Relaxed structures: P-3m1 MgI2(0001) on P63/mmc K3P(10-10)

7 cells of MgI2(0001) on 2 of K3P(10-10), with [1-540] along [1-210]; the film is strained by +4.7% and +2.6% in the plane and −2.1% along its normal. The learned potential PET-MAD placed the film on the substrate, for up to three pairs of terminations. DFT then relaxed up to 6 Å on each side of the interface, with the rest of the substrate held and the rest of the film rigid, and the same atoms of each slab alone.

The interface (42 I, 60 K, 21 Mg and 20 P atoms), relaxed in r2SCAN+rVV10:
143
Lattice="-11.2835 0 0 -5.6418 -9.967 0 0 0 57.6" pbc="T T F"
K -8.458 -2.489 7.074
K -2.816 -2.489 7.074
K -11.285 -9.231 8.601
K -5.644 -9.231 8.601
K -11.288 -5.723 8.593
K -5.646 -5.723 8.593
P -11.294 -2.496 8.844
P -5.652 -2.496 8.844
P -14.11 -7.479 10.222
P -8.468 -7.479 10.222
K -8.47 -4.197 10.393
K -2.828 -4.197 10.393
K -8.466 -0.791 10.4
K -2.824 -0.791 10.4
K -11.287 -7.477 11.893
K -5.645 -7.477 11.893
K -11.284 -2.501 12.058
K -5.642 -2.501 12.058
K -14.104 -9.159 13.627
K -8.463 -9.159 13.627
K -14.104 -5.792 13.627
K -8.463 -5.792 13.627
P -8.463 -2.492 13.627
P -2.821 -2.492 13.627
P -11.283 -7.475 15.256
P -5.642 -7.475 15.256
K -11.283 -4.175 15.256
K -5.642 -4.175 15.256
K -11.284 -0.808 15.256
K -5.642 -0.808 15.256
K -14.104 -7.475 16.885
K -8.463 -7.475 16.885
K -8.463 -2.492 16.885
K -2.821 -2.492 16.885
K -11.284 -9.159 18.513
K -5.642 -9.159 18.513
K -11.284 -5.792 18.513
K -5.642 -5.792 18.513
P -11.283 -2.492 18.513
P -5.642 -2.492 18.513
P -14.104 -7.475 20.142
P -8.463 -7.475 20.142
K -8.463 -4.175 20.142
K -2.821 -4.175 20.142
K -8.463 -0.808 20.142
K -2.821 -0.808 20.142
K -11.283 -7.475 21.77
K -5.642 -7.475 21.77
K -11.283 -2.492 21.77
K -5.642 -2.492 21.77
K -14.104 -9.159 23.399
K -8.463 -9.159 23.399
K -14.104 -5.792 23.399
K -8.463 -5.792 23.399
P -8.463 -2.492 23.399
P -2.821 -2.492 23.399
P -11.283 -7.475 25.028
P -5.642 -7.475 25.028
K -11.283 -4.175 25.028
K -5.642 -4.175 25.028
K -11.284 -0.808 25.028
K -5.642 -0.808 25.028
K -8.473 -7.491 26.607
K -14.123 -7.425 26.578
K -8.465 -2.552 26.839
K -2.812 -2.461 26.804
K -11.319 -9.186 28.19
K -5.661 -9.149 28.254
K -11.287 -5.78 28.28
K -5.729 -5.711 28.271
P -5.622 -2.457 28.444
P -11.296 -2.49 28.486
P -14.175 -7.481 29.708
P -8.522 -7.46 29.761
K -2.802 -4.241 30.109
K -8.586 -0.764 30.099
K -2.794 -0.705 30.213
K -8.693 -4.314 30.391
K -11.431 -7.793 31.384
K -5.657 -7.299 31.42
I -6.294 -4.703 33.998
I -2.267 -3.26 33.994
I -9.507 -1.833 33.994
I -5.495 -0.405 34.036
I -7.11 -8.994 34.075
I -14.336 -7.529 34.063
I -10.295 -6.047 34.098
Mg -15.957 -9.426 35.699
Mg -7.889 -6.58 35.705
Mg -3.865 -5.169 35.668
Mg -11.137 -3.719 35.688
Mg -7.121 -2.308 35.659
Mg -3.08 -0.913 35.691
Mg -11.95 -7.995 35.758
I -13.55 -9.931 37.298
I -9.512 -8.492 37.292
I -5.492 -7.05 37.291
I -12.751 -5.61 37.308
I -8.695 -4.192 37.279
I -4.692 -2.797 37.254
I -11.933 -1.392 37.282
I -7.075 -8.975 40.792
I -14.329 -7.551 40.792
I -10.299 -6.127 40.792
I -6.269 -4.703 40.792
I -2.24 -3.28 40.792
I -9.493 -1.856 40.792
I -5.463 -0.432 40.792
Mg -15.945 -9.445 42.409
Mg -11.915 -8.021 42.409
Mg -7.885 -6.597 42.409
Mg -3.856 -5.173 42.409
Mg -11.109 -3.749 42.409
Mg -7.079 -2.325 42.409
Mg -3.049 -0.902 42.409
I -13.532 -9.915 44.024
I -9.502 -8.491 44.024
I -5.472 -7.067 44.024
I -12.726 -5.643 44.024
I -8.696 -4.219 44.024
I -4.666 -2.796 44.024
I -11.92 -1.372 44.024
I -7.075 -8.981 47.534
I -14.329 -7.558 47.534
I -10.299 -6.134 47.534
I -6.269 -4.71 47.534
I -2.24 -3.286 47.534
I -9.493 -1.862 47.534
I -5.463 -0.438 47.534
Mg -15.945 -9.453 49.146
Mg -11.915 -8.029 49.146
Mg -7.886 -6.605 49.146
Mg -3.856 -5.181 49.146
Mg -11.11 -3.757 49.146
Mg -7.08 -2.333 49.146
Mg -3.05 -0.91 49.146
I -13.53 -9.921 50.751
I -9.5 -8.497 50.751
I -5.47 -7.073 50.751
I -12.724 -5.649 50.751
I -8.694 -4.225 50.751
I -4.665 -2.801 50.751
I -11.918 -1.378 50.751

The strained slab of P-3m1 MgI2(0001) alone (42 I and 21 Mg atoms), relaxed in r2SCAN+rVV10:
63
Lattice="-11.2835 0 0 -5.6418 -9.967 0 0 0 30.24" pbc="T T F"
I -7.111 -8.971 6.779
I -14.365 -7.548 6.779
I -10.335 -6.124 6.779
I -6.305 -4.7 6.779
I -2.275 -3.276 6.779
I -9.529 -1.852 6.779
I -5.499 -0.428 6.779
Mg -15.979 -9.442 8.384
Mg -11.949 -8.018 8.384
Mg -7.919 -6.594 8.384
Mg -3.889 -5.17 8.384
Mg -11.143 -3.746 8.384
Mg -7.113 -2.322 8.384
Mg -3.083 -0.899 8.384
I -13.566 -9.914 9.997
I -9.536 -8.49 9.997
I -5.506 -7.066 9.997
I -12.76 -5.642 9.997
I -8.73 -4.218 9.997
I -4.7 -2.795 9.997
I -11.954 -1.371 9.997
I -7.105 -8.973 13.502
I -14.359 -7.549 13.502
I -10.329 -6.125 13.502
I -6.299 -4.701 13.502
I -2.269 -3.278 13.502
I -9.523 -1.854 13.502
I -5.493 -0.43 13.502
Mg -15.975 -9.443 15.119
Mg -11.945 -8.019 15.119
Mg -7.915 -6.595 15.119
Mg -3.885 -5.171 15.119
Mg -11.139 -3.747 15.119
Mg -7.109 -2.323 15.119
Mg -3.079 -0.9 15.119
I -13.561 -9.913 16.734
I -9.532 -8.489 16.734
I -5.502 -7.065 16.734
I -12.755 -5.641 16.734
I -8.726 -4.217 16.734
I -4.696 -2.793 16.734
I -11.95 -1.37 16.734
I -7.105 -8.979 20.244
I -14.359 -7.556 20.244
I -10.329 -6.132 20.244
I -6.299 -4.708 20.244
I -2.269 -3.284 20.244
I -9.523 -1.86 20.244
I -5.493 -0.436 20.244
Mg -15.975 -9.451 21.856
Mg -11.945 -8.027 21.856
Mg -7.915 -6.603 21.856
Mg -3.885 -5.179 21.856
Mg -11.139 -3.755 21.856
Mg -7.109 -2.332 21.856
Mg -3.079 -0.908 21.856
I -13.56 -9.919 23.461
I -9.53 -8.495 23.461
I -5.5 -7.071 23.461
I -12.754 -5.647 23.461
I -8.724 -4.223 23.461
I -4.694 -2.8 23.461
I -11.948 -1.376 23.461
